Relaxed structures: RbFeO6I

Films of RbFeO6I with (11-20) faces were cut to different thicknesses. Each has the bulk's composition, and bare surfaces. Indices refer to the conventional cell of the ordered crystal (P312). The in-plane lattice was held at the bulk's, and all atoms relaxed.

RbFeO6I (P312), spin-polarized, relaxed in r2SCAN:
{"group": "P312", "cell": {"a": 5.017, "c": 6.392}, "sites": [["Fe", "1d", "1/3", "2/3", 0.5], ["I", "1f", "2/3", "1/3", 0.5], ["O", "6l", 0.0028, 0.3887, 0.6673], ["Rb", "1a", 0, 0, 0]]}

RbFeO6I (P312), spin-polarized, relaxed in PBEsol:
{"group": "P312", "cell": {"a": 5.028, "c": 6.343}, "sites": [["Fe", "1d", "1/3", "2/3", 0.5], ["I", "1f", "2/3", "1/3", 0.5], ["O", "6l", 0.0081, 0.393, 0.6702], ["Rb", "1a", 0, 0, 0]]}

The (11-20) surface of RbFeO6I (P312), 5.0 Å film, spin-polarized, relaxed in r2SCAN:
18
Lattice="6.3925 0 0 0 8.6895 0 0 0 17.5307" pbc="T T F"
O 4.295 6.294 6.231
O 4.396 2.595 6.832
O 4.747 0.021 7.289
Fe 3.544 1.411 7.551
I 3.571 7.214 7.552
O 2.308 8.589 7.56
Rb 6.251 4.462 7.709
O 2.267 5.993 8.02
O 2.063 2.523 8.324
O 4.329 6.868 9.207
O 4.125 1.648 9.511
Rb 0.141 0.117 9.822
I 2.822 2.87 9.978
O 4.085 4.245 9.97
Fe 2.849 5.756 9.98
O 1.645 4.366 10.242
O 1.997 6.94 10.699
O 2.098 1.949 11.3

The (11-20) surface of RbFeO6I (P312), 5.0 Å film, spin-polarized, relaxed in PBEsol:
18
Lattice="6.3428 0 0 0 8.7095 0 0 0 17.5307" pbc="T T F"
O 4.323 6.337 6.214
O 4.37 2.605 6.889
O 4.718 0.057 7.297
I 3.548 7.226 7.543
Fe 3.503 1.395 7.571
O 2.275 8.62 7.57
Rb 6.21 4.463 7.679
O 2.251 5.978 7.982
O 2.033 2.511 8.321
O 4.31 6.866 9.21
O 4.091 1.623 9.549
Rb 0.133 0.108 9.851
I 2.794 2.872 9.987
O 4.067 4.265 9.961
Fe 2.84 5.75 9.96
O 1.624 4.412 10.234
O 1.973 6.96 10.642
O 2.02 1.982 11.317

The (11-20) surface of RbFeO6I (P312), 5.0 Å film, spin-polarized, relaxed in HSE06:
18
Lattice="6.4347 0 0 0 8.6621 0 0 0 17.5307" pbc="T T F"
O 4.293 6.238 6.315
O 4.484 2.531 6.734
O 4.805 8.639 7.337
Fe 3.63 1.416 7.52
O 2.368 8.583 7.515
Rb 6.364 4.431 7.55
I 3.593 7.206 7.603
O 2.255 6.035 8.068
O 2.156 2.563 8.253
O 4.279 6.894 9.278
O 4.18 1.704 9.462
I 2.842 2.875 9.928
Rb 0.07 0.1 9.98
O 4.066 4.252 10.016
Fe 2.804 5.747 10.011
O 1.629 4.308 10.194
O 1.951 6.862 10.797
O 2.142 1.907 11.216

The (11-20) surface of RbFeO6I (P312), 7.5 Å film, spin-polarized, relaxed in r2SCAN:
27
Lattice="6.3925 0 0 0 8.6895 0 0 0 20.0449" pbc="T T F"
O 2.82 6.371 6.005
O 4.248 2.532 6.588
O 4.217 8.647 6.752
Fe 3.474 1.481 7.527
Rb 0.021 4.35 7.454
I 3.045 7.322 7.47
O 2.048 0.143 7.873
O 2.295 2.671 8.352
O 1.915 6.313 8.583
O 4.367 6.808 8.643
O 4.288 1.471 9.089
O 4.357 4.212 9.503
I 3.196 2.866 10.022
Fe 3.196 5.773 10.022
Rb 0 8.372 10.022
O 2.036 4.212 10.542
O 2.105 1.471 10.956
O 2.025 6.808 11.402
O 4.478 6.313 11.462
O 4.097 2.671 11.693
O 4.345 0.143 12.172
Fe 2.919 1.481 12.518
Rb 6.372 4.35 12.591
I 3.347 7.322 12.575
O 2.176 8.647 13.293
O 2.145 2.532 13.457
O 3.573 6.371 14.04

The (11-20) surface of RbFeO6I (P312), 7.5 Å film, spin-polarized, relaxed in PBEsol:
27
Lattice="6.3428 0 0 0 8.7095 0 0 0 20.0449" pbc="T T F"
O 2.704 6.404 5.998
O 4.292 2.502 6.551
O 4.185 8.664 6.71
Fe 3.5 1.478 7.517
Rb 0.043 4.344 7.49
I 3.002 7.347 7.468
O 2.053 0.185 7.911
O 2.334 2.693 8.283
O 1.871 6.356 8.619
O 4.351 6.787 8.608
O 4.3 1.456 9.064
O 4.364 4.242 9.559
I 3.171 2.877 10.022
Fe 3.171 5.787 10.022
Rb 0 8.354 10.022
O 1.979 4.242 10.486
O 2.043 1.456 10.981
O 4.472 6.356 11.426
O 1.992 6.787 11.437
O 4.009 2.693 11.762
O 4.29 0.185 12.134
Fe 2.843 1.478 12.528
Rb 6.3 4.344 12.555
I 3.341 7.347 12.577
O 2.158 8.664 13.335
O 2.051 2.502 13.494
O 3.639 6.404 14.047

The (11-20) surface of RbFeO6I (P312), 10.1 Å film, spin-polarized, relaxed in r2SCAN:
36
Lattice="6.3925 0 0 0 8.6895 0 0 0 22.5592" pbc="T T F"
O 3.502 6.28 6.06
O 4.057 2.62 6.583
O 4.507 0.047 6.945
Rb 6.282 4.345 7.426
Fe 3.413 1.51 7.541
I 3.411 7.315 7.482
O 2.163 8.673 7.718
O 2.098 2.579 8.404
O 2.211 6.166 8.48
O 4.579 6.863 8.822
O 4.21 1.611 9.138
O 4.159 4.291 9.419
Rb 0.105 8.658 9.772
I 3.036 2.887 10.015
Fe 3.202 5.796 10.028
O 1.932 4.25 10.581
O 2.286 7.098 10.948
O 2.092 1.559 11.031
O 4.301 5.904 11.528
O 4.107 2.754 11.611
O 4.46 8.595 11.978
Fe 3.19 1.451 12.531
I 3.356 7.232 12.545
Rb 6.288 4.313 12.787
O 2.233 8.636 13.14
O 2.183 5.956 13.421
O 1.814 2.519 13.737
O 4.181 1.821 14.079
O 4.295 6.924 14.155
O 4.23 4.329 14.841
Fe 2.98 5.855 15.018
Rb 0.11 0.001 15.133
I 2.982 2.97 15.078
O 1.886 4.392 15.614
O 2.335 6.965 15.976
O 2.891 1.935 16.499

The (11-20) surface of RbFeO6I (P312), 10.1 Å film, spin-polarized, relaxed in PBEsol:
36
Lattice="6.3428 0 0 0 8.7095 0 0 0 22.5592" pbc="T T F"
O 3.364 6.334 5.981
O 4.09 2.603 6.588
O 4.42 0.06 6.848
Fe 3.416 1.492 7.543
Rb 6.278 4.36 7.483
I 3.342 7.318 7.454
O 2.142 0.015 7.785
O 2.112 2.572 8.339
O 2.18 6.166 8.469
O 4.58 6.874 8.748
O 4.204 1.577 9.106
O 4.163 4.317 9.423
Rb 0.102 8.631 9.834
I 3.012 2.913 10.012
Fe 3.208 5.824 10.032
O 1.887 4.292 10.538
O 2.261 7.097 10.923
O 2.025 1.588 11.081
O 4.317 5.943 11.479
O 4.082 2.742 11.636
O 4.456 8.647 12.021
Fe 3.135 1.469 12.527
I 3.331 7.267 12.547
Rb 6.241 4.276 12.725
O 2.18 8.671 13.137
O 2.139 5.932 13.453
O 1.763 2.519 13.811
O 4.162 1.811 14.09
O 4.231 6.926 14.22
O 4.201 4.37 14.774
Fe 2.927 5.847 15.016
Rb 0.065 0.005 15.076
I 3.001 2.963 15.105
O 1.922 4.415 15.711
O 2.253 6.958 15.971
O 2.979 1.979 16.578

The (11-20) surface of RbFeO6I (P312), 10.1 Å film, spin-polarized, relaxed in HSE06:
36
Lattice="6.4347 0 0 0 8.6621 0 0 0 22.5592" pbc="T T F"
O 3.47 6.277 6.091
O 4.08 2.603 6.569
O 4.525 0.031 6.969
Rb 6.334 4.296 7.381
Fe 3.44 1.521 7.531
I 3.429 7.303 7.509
O 2.187 8.631 7.743
O 2.133 2.605 8.423
O 2.248 6.148 8.512
O 4.586 6.846 8.842
O 4.231 1.626 9.154
O 4.19 4.273 9.436
Rb 0.094 8.637 9.782
I 3.08 2.874 10
Fe 3.223 5.777 10.04
O 1.988 4.219 10.589
O 2.144 1.556 10.995
O 2.309 7.066 10.966
O 4.126 2.735 11.593
O 4.291 5.887 11.564
O 4.447 8.55 11.97
Fe 3.212 1.446 12.519
I 3.355 7.205 12.559
Rb 6.341 4.306 12.777
O 2.245 8.604 13.123
O 2.203 5.957 13.406
O 1.849 2.515 13.717
O 4.187 1.817 14.047
O 4.301 6.936 14.136
O 4.248 4.3 14.816
I 3.006 2.972 15.05
Fe 2.995 5.852 15.028
Rb 0.101 8.627 15.178
O 1.909 4.362 15.59
O 2.354 6.934 15.99
O 2.964 1.946 16.468
